Relaxed structures from a DFT study of an adlayer of Al(CH3) on Al-terminated γ-TiAl(110)

They can include metastable forms and reference structures, such as a clean host or a free molecule. Learned potentials proposed many of the starting structures, and made any amorphous part.

A slab (Al62C14H42Ti36), relaxed in rev-vdW-DF2 with the first 48 atoms held:
154
Lattice="12.1905 0 0 -4.0635 11.2331 0 0 0 27.5" pbc="T T F"
Al 0 1.404 6
Al 4.064 1.404 6
Al 8.127 1.404 6
Al 0 4.212 6
Al 4.064 4.212 6
Al 8.127 4.212 6
Al 0 7.021 6
Al 4.064 7.021 6
Al 8.127 7.021 6
Al 0 9.829 6
Al 4.064 9.829 6
Al 8.127 9.829 6
Ti 2.032 0 7.404
Ti 6.095 0 7.404
Ti 10.159 0 7.404
Ti 2.032 2.808 7.404
Ti 6.095 2.808 7.404
Ti 10.159 2.808 7.404
Ti -2.032 5.617 7.404
Ti 2.032 5.617 7.404
Ti 6.095 5.617 7.404
Ti -2.032 8.425 7.404
Ti 2.032 8.425 7.404
Ti 6.095 8.425 7.404
Al 0 1.404 8.808
Al 4.064 1.404 8.808
Al 8.127 1.404 8.808
Al 0 4.212 8.808
Al 4.064 4.212 8.808
Al 8.127 4.212 8.808
Al 0 7.021 8.808
Al 4.064 7.021 8.808
Al 8.127 7.021 8.808
Al 0 9.829 8.808
Al 4.064 9.829 8.808
Al 8.127 9.829 8.808
Ti 2.032 0 10.212
Ti 6.095 0 10.212
Ti 10.159 0 10.212
Ti 2.032 2.808 10.212
Ti 6.095 2.808 10.212
Ti 10.159 2.808 10.212
Ti -2.032 5.617 10.212
Ti 2.032 5.617 10.212
Ti 6.095 5.617 10.212
Ti -2.032 8.425 10.212
Ti 2.032 8.425 10.212
Ti 6.095 8.425 10.212
Al -0.01 1.405 11.59
Al 4.092 1.427 11.62
Al -0.021 4.223 11.6
Al 4.086 4.223 11.599
Al 8.105 4.206 11.645
Al 0.012 7.004 11.571
Al 4.078 7.016 11.632
Al 8.101 7.001 11.592
Al 4.078 9.826 11.61
Al 8.108 9.84 11.589
Al 0.023 9.852 11.597
Al 8.107 1.379 11.655
Ti 1.994 2.867 12.934
Ti -2.043 8.429 12.884
Ti 2.041 0.028 12.968
Ti 10.122 2.764 12.966
Ti 10.113 5.631 13.016
Ti 1.978 5.613 13.138
Ti 2.029 8.415 13.112
Ti 6.146 11.228 13.142
Ti 6.132 2.814 13.214
Ti 6.159 5.605 13.232
Ti 6.152 8.403 13.191
Ti 2.008 11.222 13.203
Al 4.004 4.25 14.199
Al -0.098 7.083 14.237
Al 4.12 9.79 14.21
Al 0.165 1.399 14.254
Al 3.837 1.49 14.275
Al -0.213 4.244 14.263
Al 4.05 7.026 14.256
Al 8.253 7.021 14.31
Al 8.294 9.819 14.307
Al -0.134 9.868 14.318
Al 8.173 1.298 14.444
Al 8.397 4.192 14.473
Al 1.898 3.499 15.549
Al 10.277 2.22 15.581
Al 5.935 1.232 15.736
Al 6.138 4.243 15.726
Al 1.913 6.571 15.724
Al 2.001 9.579 15.668
Al 6.231 10.252 15.729
Al -1.936 6.303 15.761
Al 6.174 7.121 15.822
Al -2.034 10.809 15.788
Al -0.585 8.504 16.631
Al 8.751 8.51 16.667
Al 7.954 2.566 16.92
H 4.357 3.251 17.225
H -0.754 5.277 17.345
Al 8.207 5.485 17.28
C 11.025 2.259 17.43
C 4.999 4.121 17.372
H 4.366 5.008 17.448
H 3.783 8.953 17.402
C 3.022 9.735 17.368
H 3.535 10.703 17.393
H -0.418 1.46 17.482
C 1.718 3.529 17.53
C 2.075 0.3 17.64
C 5.268 0.848 17.61
H -0.642 3.203 17.564
H 4.358 7.198 17.648
H 0.6 11.165 17.576
H 2.652 1.224 17.69
C -1.792 5.444 17.695
C 2.038 6.576 17.715
C 5.45 7.19 17.69
C 6.086 10.607 17.68
H 9.517 0.254 17.824
H 1.007 4.304 17.83
H 1.334 2.581 17.903
H 1.066 0.486 18.031
H 4.64 1.645 18.019
H 2.66 3.741 18.044
H 2.809 5.884 18.072
H 1.086 6.242 18.143
H 2.246 7.568 18.123
H 7.067 10.818 18.121
H 10.127 4.482 18.153
H 5.784 8.084 18.219
H 5.625 9.791 18.241
H 6.084 0.677 18.318
H 10.335 2.116 18.267
H 5.537 3.988 18.319
H 5.742 6.327 18.292
H 2.403 9.661 18.27
H -1.504 10.813 18.309
H -1.743 6.209 18.481
C -0.255 8.592 18.613
C 8.539 8.68 18.654
C 7.954 2.277 18.9
H 0.644 9.165 18.876
H 7.511 8.543 19.008
H -3.329 9.688 18.952
H 8.139 1.213 19.118
H -0.147 7.595 19.062
H -1.107 9.078 19.105
C 7.788 5.491 19.237
H 9.179 7.961 19.183
H 6.974 2.537 19.325
H 8.714 2.864 19.434
H 6.937 4.848 19.493
H 7.555 6.501 19.592
H 8.658 5.129 19.805

A slab (Al62C14H42Ti36), relaxed in rev-vdW-DF2 with the first 48 atoms held:
154
Lattice="12.1905 0 0 -4.0635 11.2331 0 0 0 27.5" pbc="T T F"
Al 0 1.404 6
Al 4.064 1.404 6
Al 8.127 1.404 6
Al 0 4.212 6
Al 4.064 4.212 6
Al 8.127 4.212 6
Al 0 7.021 6
Al 4.064 7.021 6
Al 8.127 7.021 6
Al 0 9.829 6
Al 4.064 9.829 6
Al 8.127 9.829 6
Ti 2.032 0 7.404
Ti 6.095 0 7.404
Ti 10.159 0 7.404
Ti 2.032 2.808 7.404
Ti 6.095 2.808 7.404
Ti 10.159 2.808 7.404
Ti -2.032 5.617 7.404
Ti 2.032 5.617 7.404
Ti 6.095 5.617 7.404
Ti -2.032 8.425 7.404
Ti 2.032 8.425 7.404
Ti 6.095 8.425 7.404
Al 0 1.404 8.808
Al 4.064 1.404 8.808
Al 8.127 1.404 8.808
Al 0 4.212 8.808
Al 4.064 4.212 8.808
Al 8.127 4.212 8.808
Al 0 7.021 8.808
Al 4.064 7.021 8.808
Al 8.127 7.021 8.808
Al 0 9.829 8.808
Al 4.064 9.829 8.808
Al 8.127 9.829 8.808
Ti 2.032 0 10.212
Ti 6.095 0 10.212
Ti 10.159 0 10.212
Ti 2.032 2.808 10.212
Ti 6.095 2.808 10.212
Ti 10.159 2.808 10.212
Ti -2.032 5.617 10.212
Ti 2.032 5.617 10.212
Ti 6.095 5.617 10.212
Ti -2.032 8.425 10.212
Ti 2.032 8.425 10.212
Ti 6.095 8.425 10.212
Al -0.008 1.408 11.618
Al 4.075 1.416 11.618
Al 0.003 4.205 11.593
Al 4.073 4.219 11.617
Al 8.101 4.181 11.593
Al 0.011 7.03 11.581
Al 4.068 7.025 11.611
Al 8.113 7.004 11.583
Al 4.066 9.826 11.61
Al 8.123 9.836 11.604
Al 0.018 9.867 11.611
Al 8.121 1.39 11.678
Ti 10.133 5.586 12.887
Ti -2.016 8.448 12.889
Ti 2.003 0.025 13.034
Ti 1.99 2.839 12.992
Ti 6.144 11.209 13.03
Ti 10.154 2.808 13.058
Ti 1.985 5.672 13.052
Ti 1.996 8.432 13.142
Ti 6.17 8.367 13.075
Ti 6.102 0.001 13.201
Ti 6.097 2.807 13.204
Ti 6.128 5.609 13.184
Al 3.939 4.268 14.248
Al 4.056 7.039 14.228
Al 4.201 9.781 14.216
Al -0.021 1.405 14.337
Al 3.912 1.435 14.253
Al 8.207 4.208 14.281
Al 0.003 4.341 14.32
Al -0.121 9.863 14.349
Al -0.296 7.05 14.354
Al 8.43 6.987 14.366
Al 8.194 9.703 14.385
Al 8.33 1.396 14.509
Al 1.928 2.935 15.615
Al 1.857 6.63 15.647
Al 6.19 10.998 15.648
Al 6.087 1.36 15.676
Al 6.266 7.296 15.668
Al 2.08 9.671 15.674
Al 10.209 3.676 15.754
Al 6.1 4.181 15.752
Al -2.086 10.65 15.85
Al 8.411 5.5 16.803
Al 9.108 8.221 16.806
Al -0.365 8.604 16.757
Al -1.087 5.981 16.874
Al 8.275 2.377 17.142
H -0.77 2.481 17.218
H 4.552 0.093 17.294
C 5.123 1.023 17.395
H 4.131 3.941 17.36
C 3.037 9.889 17.41
H 3.558 10.856 17.4
C 5.177 4.216 17.53
C 5.641 7.486 17.543
H 3.793 9.106 17.521
H 4.411 1.832 17.593
C 10.409 2.694 17.608
C 1.719 3.253 17.558
C 2.359 6.481 17.565
H 4.627 7.084 17.6
C 6.459 10.785 17.595
C 1.947 0.176 17.699
H 1.39 4.286 17.69
H 3.15 5.736 17.705
H 2.595 1.042 17.829
H 6.884 9.793 17.761
H 2.711 7.449 17.936
H 5.608 8.523 17.879
H 11.271 0.257 17.968
H 0.926 0.455 17.986
H 0.957 2.597 17.991
H 5.199 5.201 17.998
H 10.151 1.757 18.115
H 2.631 3.113 18.153
H 5.603 3.488 18.228
H 1.513 6.19 18.191
H 6.267 6.925 18.245
H 5.548 10.871 18.204
H 5.774 0.922 18.269
H 2.378 9.868 18.285
H 10.498 3.464 18.382
H -1.773 10.642 18.402
C 8.665 8.523 18.747
C 0.088 8.925 18.69
C 8.082 5.259 18.775
C -0.68 5.682 18.828
H 0.304 9.988 18.869
H -0.117 4.758 19.027
H 7.053 4.964 19.009
H 0.952 8.338 19.027
H -3.415 9.581 19.014
C 7.84 1.997 19.059
H 7.667 8.202 19.067
H 7.787 0.907 19.219
H 8.743 4.481 19.178
H -1.646 5.598 19.349
H 8.305 6.183 19.321
H -0.141 6.508 19.303
H -2.789 7.956 19.339
H -0.775 8.651 19.314
H 6.89 2.423 19.406
H 8.633 2.385 19.716

A slab (Al62C14H42Ti36), relaxed in rev-vdW-DF2 with the first 48 atoms held:
154
Lattice="12.1905 0 0 -4.0635 11.2331 0 0 0 27.5" pbc="T T F"
Al 0 1.404 6
Al 4.064 1.404 6
Al 8.127 1.404 6
Al 0 4.212 6
Al 4.064 4.212 6
Al 8.127 4.212 6
Al 0 7.021 6
Al 4.064 7.021 6
Al 8.127 7.021 6
Al 0 9.829 6
Al 4.064 9.829 6
Al 8.127 9.829 6
Ti 2.032 0 7.404
Ti 6.095 0 7.404
Ti 10.159 0 7.404
Ti 2.032 2.808 7.404
Ti 6.095 2.808 7.404
Ti 10.159 2.808 7.404
Ti -2.032 5.617 7.404
Ti 2.032 5.617 7.404
Ti 6.095 5.617 7.404
Ti -2.032 8.425 7.404
Ti 2.032 8.425 7.404
Ti 6.095 8.425 7.404
Al 0 1.404 8.808
Al 4.064 1.404 8.808
Al 8.127 1.404 8.808
Al 0 4.212 8.808
Al 4.064 4.212 8.808
Al 8.127 4.212 8.808
Al 0 7.021 8.808
Al 4.064 7.021 8.808
Al 8.127 7.021 8.808
Al 0 9.829 8.808
Al 4.064 9.829 8.808
Al 8.127 9.829 8.808
Ti 2.032 0 10.212
Ti 6.095 0 10.212
Ti 10.159 0 10.212
Ti 2.032 2.808 10.212
Ti 6.095 2.808 10.212
Ti 10.159 2.808 10.212
Ti -2.032 5.617 10.212
Ti 2.032 5.617 10.212
Ti 6.095 5.617 10.212
Ti -2.032 8.425 10.212
Ti 2.032 8.425 10.212
Ti 6.095 8.425 10.212
Al -0.008 1.408 11.618
Al 4.075 1.417 11.619
Al 0.003 4.205 11.593
Al 4.073 4.218 11.618
Al 8.101 4.182 11.594
Al 0.011 7.03 11.581
Al 4.069 7.025 11.612
Al 8.113 7.004 11.583
Al 4.067 9.826 11.609
Al 8.123 9.835 11.604
Al 0.018 9.867 11.611
Al 8.122 1.39 11.678
Ti 10.133 5.587 12.887
Ti -2.016 8.448 12.889
Ti 2.004 0.024 13.032
Ti 1.989 2.839 12.994
Ti 6.143 11.209 13.03
Ti 10.155 2.808 13.06
Ti 1.984 5.671 13.053
Ti 1.996 8.432 13.14
Ti 6.169 8.367 13.075
Ti 6.102 0.001 13.2
Ti 6.098 2.807 13.205
Ti 6.128 5.609 13.186
Al 3.939 4.268 14.249
Al 4.055 7.04 14.228
Al 4.2 9.782 14.215
Al -0.019 1.405 14.336
Al 3.912 1.434 14.253
Al 8.208 4.207 14.281
Al 0.003 4.342 14.323
Al -0.121 9.862 14.348
Al 8.429 6.987 14.365
Al -0.294 7.05 14.354
Al 8.194 9.703 14.384
Al 8.33 1.397 14.509
Al 1.928 2.937 15.617
Al 1.857 6.624 15.648
Al 6.189 11.001 15.647
Al 6.087 1.357 15.676
Al 6.265 7.288 15.669
Al 2.08 9.667 15.673
Al 10.209 3.67 15.757
Al 6.1 4.179 15.754
Al -2.087 10.65 15.847
Al 8.41 5.497 16.805
Al 9.106 8.221 16.804
Al -0.366 8.601 16.754
Al -1.088 5.977 16.873
Al 8.274 2.371 17.144
H -0.774 2.473 17.222
H 4.548 0.086 17.291
C 5.121 1.016 17.394
H 4.132 3.935 17.364
C 3.038 9.883 17.409
H 3.553 10.852 17.404
C 5.178 4.21 17.532
C 5.643 7.48 17.544
H 3.797 9.102 17.515
H 4.411 1.825 17.594
C 10.406 2.69 17.611
C 1.718 3.252 17.561
C 2.361 6.476 17.566
H 4.628 7.08 17.603
C 6.458 10.783 17.593
C 1.946 0.175 17.696
H 1.386 4.284 17.694
H 3.15 5.731 17.706
H 2.592 1.041 17.827
H 6.883 9.79 17.755
H 2.714 7.445 17.936
H 5.612 8.518 17.88
H 11.269 0.254 17.97
H 0.924 0.452 17.983
H 0.955 2.594 17.992
H 5.2 5.194 18.002
H 10.146 1.754 18.12
H 2.629 3.114 18.157
H 5.605 3.481 18.229
H 1.514 6.187 18.194
H 6.269 6.918 18.245
H 5.547 10.866 18.203
H 5.773 0.91 18.268
H 2.379 9.854 18.284
H 10.495 3.461 18.384
H -1.773 10.64 18.398
C 8.662 8.522 18.745
C 0.085 8.921 18.688
C 8.083 5.254 18.777
C -0.682 5.68 18.827
H 0.303 9.983 18.866
H -0.125 4.753 19.028
H 7.056 4.955 19.011
H 0.949 8.333 19.025
H -3.416 9.58 19.011
C 7.836 1.993 19.061
H 7.664 8.202 19.065
H 7.788 0.903 19.221
H 8.748 4.48 19.18
H -1.648 5.603 19.349
H 8.302 6.179 19.322
H -0.137 6.503 19.3
H -2.792 7.955 19.336
H -0.777 8.647 19.312
H 6.883 2.414 19.406
H 8.626 2.385 19.718

A slab (Al62C14H42Ti36), relaxed in rev-vdW-DF2 with the first 48 atoms held:
154
Lattice="12.1905 0 0 -4.0635 11.2331 0 0 0 27.5" pbc="T T F"
Al 0 1.404 6
Al 4.064 1.404 6
Al 8.127 1.404 6
Al 0 4.212 6
Al 4.064 4.212 6
Al 8.127 4.212 6
Al 0 7.021 6
Al 4.064 7.021 6
Al 8.127 7.021 6
Al 0 9.829 6
Al 4.064 9.829 6
Al 8.127 9.829 6
Ti 2.032 0 7.404
Ti 6.095 0 7.404
Ti 10.159 0 7.404
Ti 2.032 2.808 7.404
Ti 6.095 2.808 7.404
Ti 10.159 2.808 7.404
Ti -2.032 5.617 7.404
Ti 2.032 5.617 7.404
Ti 6.095 5.617 7.404
Ti -2.032 8.425 7.404
Ti 2.032 8.425 7.404
Ti 6.095 8.425 7.404
Al 0 1.404 8.808
Al 4.064 1.404 8.808
Al 8.127 1.404 8.808
Al 0 4.212 8.808
Al 4.064 4.212 8.808
Al 8.127 4.212 8.808
Al 0 7.021 8.808
Al 4.064 7.021 8.808
Al 8.127 7.021 8.808
Al 0 9.829 8.808
Al 4.064 9.829 8.808
Al 8.127 9.829 8.808
Ti 2.032 0 10.212
Ti 6.095 0 10.212
Ti 10.159 0 10.212
Ti 2.032 2.808 10.212
Ti 6.095 2.808 10.212
Ti 10.159 2.808 10.212
Ti -2.032 5.617 10.212
Ti 2.032 5.617 10.212
Ti 6.095 5.617 10.212
Ti -2.032 8.425 10.212
Ti 2.032 8.425 10.212
Ti 6.095 8.425 10.212
Al -0.004 1.409 11.605
Al 4.074 1.409 11.628
Al 8.122 1.418 11.618
Al -0.002 4.215 11.605
Al 4.066 4.205 11.61
Al 8.114 4.19 11.63
Al 0.006 7.034 11.567
Al 4.074 7.018 11.617
Al 8.109 7.006 11.594
Al 0.018 9.839 11.586
Al 4.064 9.84 11.6
Al 8.114 9.811 11.598
Ti 1.989 2.782 13.017
Ti 2.012 5.646 12.963
Ti 10.145 5.611 12.972
Ti -2.059 8.42 12.984
Ti 6.116 8.394 13.042
Ti -2.069 11.206 12.988
Ti 6.114 11.23 12.964
Ti 10.209 2.833 13.082
Ti 6.076 5.59 13.1
Ti 2.058 8.468 13.079
Ti 6.149 0.027 13.156
Ti 6.068 2.816 13.22
Al 0.025 7.148 14.19
Al -0.07 9.874 14.244
Al 3.96 1.41 14.345
Al 8.284 1.421 14.266
Al 3.849 4.21 14.265
Al 0.091 4.279 14.303
Al 4.044 7.016 14.296
Al 8.205 7.017 14.302
Al 4.195 9.838 14.26
Al -0.02 1.4 14.425
Al 8.161 4.192 14.369
Al 8.083 9.773 14.409
Al 1.933 6.034 15.588
Al 6.178 11.211 15.644
Al 6.125 1.43 15.728
Al 5.981 4.395 15.717
Al -1.853 6.476 15.719
Al 6.181 7.609 15.708
Al 1.999 9.437 15.657
Al 2 2.175 15.835
Al 10.201 3.614 15.798
Al -1.994 9.069 15.797
Al -0.509 11.168 16.636
Al -3.354 11.135 16.749
Al 8.197 5.603 16.807
C 5.083 4.47 17.514
H 4.402 5.334 17.539
C 1.429 6.103 17.514
H 4.483 10.669 17.455
C 5.456 11.171 17.484
C 6.655 1.702 17.635
C 2.338 9.139 17.59
H 7.444 2.469 17.684
C 1.94 2.949 17.671
C 10.509 3.237 17.731
H 4.495 3.559 17.675
H 0.772 5.247 17.717
H 0.864 7.03 17.666
C 5.907 7.91 17.656
H 3.031 8.298 17.728
H 2.523 3.865 17.799
H 5.084 8.613 17.828
H 9.37 0.955 17.861
H 11.156 2.36 17.863
H 0.9 3.156 17.953
H 7.051 0.786 18.088
H 6.821 8.336 18.097
H 1.407 8.908 18.123
H 2.773 10.02 18.078
H 5.81 2.041 18.246
H -1.199 4.105 18.204
H 2.305 6.077 18.18
H 5.673 6.979 18.187
H 6.104 10.633 18.181
H 9.566 3.057 18.269
H 5.792 4.567 18.347
H 2.323 2.209 18.385
C -0.074 11.167 18.582
C -3.671 11.136 18.716
C 8.208 5.536 18.793
H 0.992 11.075 18.81
H 8.134 10.156 19.046
H -0.597 10.313 19.039
H 11.886 0.679 19.061
H 3.625 0.853 19.066
H 9.233 5.739 19.139
H -1.031 7.456 19.15
H 1.352 0.063 19.23
H 7.915 4.542 19.167
H 7.543 6.283 19.247
C -0.632 7.487 20.18
H 2.869 8.078 20.31
H -0.238 3.974 20.351
Al 0.941 6.316 20.428
H 3.543 6.431 20.406
H -0.406 8.541 20.407
H 1.524 3.779 20.514
C 0.667 4.404 20.808
C 2.727 7.083 20.76
H -1.46 7.177 20.839
H 2.881 7.201 21.848
H 0.552 4.285 21.9

A slab (Al63C15H45Ti36), relaxed in rev-vdW-DF2 with the first 48 atoms held:
159
Lattice="12.1905 0 0 -4.0635 11.2331 0 0 0 27.5" pbc="T T F"
Al 0 1.404 6
Al 4.064 1.404 6
Al 8.127 1.404 6
Al 0 4.212 6
Al 4.064 4.212 6
Al 8.127 4.212 6
Al 0 7.021 6
Al 4.064 7.021 6
Al 8.127 7.021 6
Al 0 9.829 6
Al 4.064 9.829 6
Al 8.127 9.829 6
Ti 2.032 0 7.404
Ti 6.095 0 7.404
Ti 10.159 0 7.404
Ti 2.032 2.808 7.404
Ti 6.095 2.808 7.404
Ti 10.159 2.808 7.404
Ti -2.032 5.617 7.404
Ti 2.032 5.617 7.404
Ti 6.095 5.617 7.404
Ti -2.032 8.425 7.404
Ti 2.032 8.425 7.404
Ti 6.095 8.425 7.404
Al 0 1.404 8.808
Al 4.064 1.404 8.808
Al 8.127 1.404 8.808
Al 0 4.212 8.808
Al 4.064 4.212 8.808
Al 8.127 4.212 8.808
Al 0 7.021 8.808
Al 4.064 7.021 8.808
Al 8.127 7.021 8.808
Al 0 9.829 8.808
Al 4.064 9.829 8.808
Al 8.127 9.829 8.808
Ti 2.032 0 10.212
Ti 6.095 0 10.212
Ti 10.159 0 10.212
Ti 2.032 2.808 10.212
Ti 6.095 2.808 10.212
Ti 10.159 2.808 10.212
Ti -2.032 5.617 10.212
Ti 2.032 5.617 10.212
Ti 6.095 5.617 10.212
Ti -2.032 8.425 10.212
Ti 2.032 8.425 10.212
Ti 6.095 8.425 10.212
Al -0.012 1.413 11.623
Al 4.088 1.424 11.623
Al 8.11 1.405 11.628
Al -0.015 4.22 11.632
Al 4.078 4.212 11.625
Al 0.017 7.025 11.57
Al 4.06 7.003 11.598
Al 8.114 6.996 11.561
Al 4.052 9.825 11.604
Al 8.113 9.832 11.594
Al 0.028 9.859 11.603
Al 8.117 4.207 11.652
Ti -2.039 8.479 12.892
Ti 2.031 0.02 12.976
Ti 2.004 2.839 12.991
Ti 10.157 2.785 13.043
Ti 10.127 5.655 13.001
Ti 6.106 8.35 12.985
Ti 6.083 11.209 12.973
Ti 2.002 5.63 13.078
Ti 2.062 8.444 13.082
Ti 6.103 0.003 13.201
Ti 6.118 2.827 13.218
Ti 6.142 5.584 13.223
Al 4.044 7.046 14.228
Al -0.075 7.125 14.232
Al 8.259 7.064 14.233
Al 3.885 1.45 14.283
Al 3.963 4.242 14.268
Al 4.25 9.803 14.254
Al 8.031 9.818 14.342
Al -0.092 9.881 14.326
Al 0.077 1.381 14.378
Al 8.233 1.368 14.354
Al -0.136 4.366 14.397
Al 8.404 4.256 14.473
Al 10.236 0.318 15.672
Al 6.075 1.312 15.729
Al 1.83 3.192 15.664
Al -1.946 6.264 15.721
Al 1.893 6.37 15.668
Al 6.233 6.969 15.698
Al 2.068 9.648 15.669
Al -2.132 10.707 15.685
Al 6.182 4.188 15.763
Al 11.129 2.848 16.337
Al 8.751 8.421 16.599
Al -0.613 8.49 16.59
Al 8.417 2.532 16.785
H 4.16 4.293 17.254
Al 8.189 5.468 17.285
H 4.277 7.323 17.279
C 5.319 7.658 17.305
H 5.337 8.75 17.28
H -0.804 5.476 17.445
H 4.596 0.156 17.51
C 5.095 1.131 17.47
H 4.33 1.911 17.544
C 5.22 4.369 17.524
C 1.893 0.073 17.579
C 2.095 6.417 17.645
C 2.702 9.837 17.556
C 6.13 10.989 17.572
C 1.955 3.244 17.68
C -1.862 5.606 17.74
H 6.892 10.221 17.738
H 3.194 10.814 17.658
H 0.876 0.424 17.803
H 2.62 0.863 17.773
H 3.431 9.067 17.82
H 5.16 10.6 17.898
H 1.469 2.302 17.981
H 1.403 4.134 18.006
H 5.355 5.324 18.035
H 2.918 5.778 17.992
H 2.275 7.433 18.007
H 1.168 6.069 18.121
H 10.446 0.608 18.212
H 2.926 3.256 18.193
H 5.457 3.559 18.223
H 5.758 1.212 18.341
H 10.116 4.656 18.259
H 5.754 7.322 18.252
H 1.885 9.805 18.283
H -1.937 10.492 18.27
H -1.885 6.42 18.476
C -0.305 8.615 18.572
C 8.344 8.569 18.565
C 8.24 2.253 18.77
H 7.285 8.454 18.817
H -0.025 9.64 18.858
H 8.662 9.556 18.926
H 8.402 1.189 18.995
Al -0.314 2.861 19.005
H 0.462 7.937 18.963
H 7.245 2.529 19.144
H 8.9 7.822 19.147
H -1.246 8.391 19.097
C 7.665 5.483 19.216
H 8.973 2.835 19.355
H 7.15 4.559 19.499
H 6.999 6.317 19.468
H 11.966 0.26 19.735
H -0.008 5.415 19.788
H 8.562 5.578 19.848
C -0.115 1.264 20.157
C -0.251 4.434 20.212
H 0.881 1.331 20.631
H -1.217 4.535 20.738
H 11.329 1.373 20.965
H 0.505 4.2 20.983

A slab (Al63C15H45Ti36), relaxed in rev-vdW-DF2 with the first 48 atoms held:
159
Lattice="12.1905 0 0 -4.0635 11.2331 0 0 0 27.5" pbc="T T F"
Al 0 1.404 6
Al 4.064 1.404 6
Al 8.127 1.404 6
Al 0 4.212 6
Al 4.064 4.212 6
Al 8.127 4.212 6
Al 0 7.021 6
Al 4.064 7.021 6
Al 8.127 7.021 6
Al 0 9.829 6
Al 4.064 9.829 6
Al 8.127 9.829 6
Ti 2.032 0 7.404
Ti 6.095 0 7.404
Ti 10.159 0 7.404
Ti 2.032 2.808 7.404
Ti 6.095 2.808 7.404
Ti 10.159 2.808 7.404
Ti -2.032 5.617 7.404
Ti 2.032 5.617 7.404
Ti 6.095 5.617 7.404
Ti -2.032 8.425 7.404
Ti 2.032 8.425 7.404
Ti 6.095 8.425 7.404
Al 0 1.404 8.808
Al 4.064 1.404 8.808
Al 8.127 1.404 8.808
Al 0 4.212 8.808
Al 4.064 4.212 8.808
Al 8.127 4.212 8.808
Al 0 7.021 8.808
Al 4.064 7.021 8.808
Al 8.127 7.021 8.808
Al 0 9.829 8.808
Al 4.064 9.829 8.808
Al 8.127 9.829 8.808
Ti 2.032 0 10.212
Ti 6.095 0 10.212
Ti 10.159 0 10.212
Ti 2.032 2.808 10.212
Ti 6.095 2.808 10.212
Ti 10.159 2.808 10.212
Ti -2.032 5.617 10.212
Ti 2.032 5.617 10.212
Ti 6.095 5.617 10.212
Ti -2.032 8.425 10.212
Ti 2.032 8.425 10.212
Ti 6.095 8.425 10.212
Al -0.011 1.402 11.574
Al 4.088 1.414 11.59
Al 8.115 1.409 11.597
Al -0.013 4.216 11.597
Al 4.08 4.244 11.602
Al 8.12 4.215 11.645
Al 0.001 7.015 11.624
Al 4.046 7.03 11.627
Al 8.142 6.987 11.638
Al 0.007 9.82 11.608
Al 4.051 9.841 11.62
Al 8.134 9.796 11.567
Ti 2.036 2.82 12.881
Ti -2.041 11.21 12.861
Ti 1.988 5.612 13.034
Ti -1.995 8.375 13.042
Ti 6.12 8.442 12.984
Ti 1.959 8.459 13.028
Ti 6.036 0.046 13.129
Ti 10.222 0.001 13.088
Ti 10.202 2.748 13.074
Ti -1.941 5.576 13.09
Ti 6.063 2.831 13.186
Ti 6.06 5.652 13.215
Al 8.139 1.405 14.197
Al 8.246 9.821 14.243
Al 3.936 4.192 14.314
Al 8.233 4.163 14.287
Al 3.844 7.036 14.305
Al 8.284 7 14.32
Al 4.02 9.881 14.271
Al 0.313 1.376 14.372
Al 3.75 1.411 14.372
Al 0.056 4.074 14.392
Al -0.144 9.938 14.42
Al 0.07 7.002 14.695
Al 6.05 7.258 15.562
Al 1.952 8.858 15.594
Al 5.954 1.223 15.665
Al 10.315 1.458 15.7
Al -1.93 5.359 15.707
Al 6.147 9.822 15.735
Al 6.084 4.394 15.797
Al 2.015 4.962 15.804
Al -2.106 8.94 15.831
Al 2.924 0.185 16.746
Al 3.691 2.876 16.737
Al 0.949 2.6 16.807
Al -3.875 11.028 16.831
H 3.655 5.791 17.151
Al 0.82 6.955 17.331
H 8.676 2.404 17.448
C 6.551 1.012 17.546
C 9.581 1.795 17.513
H 7.407 0.33 17.598
C 9.958 4.955 17.611
H 8.617 7.789 17.628
C -2.576 8.258 17.649
C 2.161 9.013 17.596
H 9.149 4.224 17.691
C 6.52 4.864 17.723
H 7.339 5.599 17.736
C 2.678 5.932 17.651
H 1.868 10.067 17.664
H 3.243 8.932 17.788
H 9.329 0.837 17.983
H 6.861 1.977 17.964
H -1.851 7.527 18.011
H -1.334 4.511 18.058
H 5.753 0.631 18.188
H 10.301 2.309 18.153
H 5.625 5.318 18.177
H 9.671 5.826 18.205
H 2.866 6.859 18.216
H 6.813 3.991 18.326
H 2.544 5.142 18.4
H -2.6 9.071 18.383
H 1.651 8.582 18.475
C -0.642 10.964 18.642
C 4.076 3.003 18.703
H -0.393 9.895 18.729
C 0.603 2.851 18.771
H 5.481 7.883 18.811
C 7.819 10.82 18.766
H 7.306 9.852 18.879
H 5.026 2.539 18.99
H 4.113 4.046 19.041
H 4.225 0.312 19.108
H 11.192 0.376 19.089
H -0.441 2.86 19.108
H 1.059 3.8 19.098
C 0.204 6.855 19.219
H 1.108 2.043 19.323
H 3.276 2.502 19.263
H -1.54 11.132 19.259
H -0.418 5.971 19.42
H -3.51 10.829 19.45
H -0.371 7.732 19.55
H 1.093 6.78 19.87
C 5.287 7.678 19.879
H 4.214 7.455 19.995
H 8.776 7.32 20.116
H 5.483 8.626 20.412
H 8.956 5.6 20.552
Al 6.44 6.238 20.591
C 8.378 6.517 20.754
H 6.139 3.741 21.225
H 4.576 4.57 21.378
C 5.66 4.689 21.518
H 8.602 6.797 21.8
H 5.837 4.798 22.603
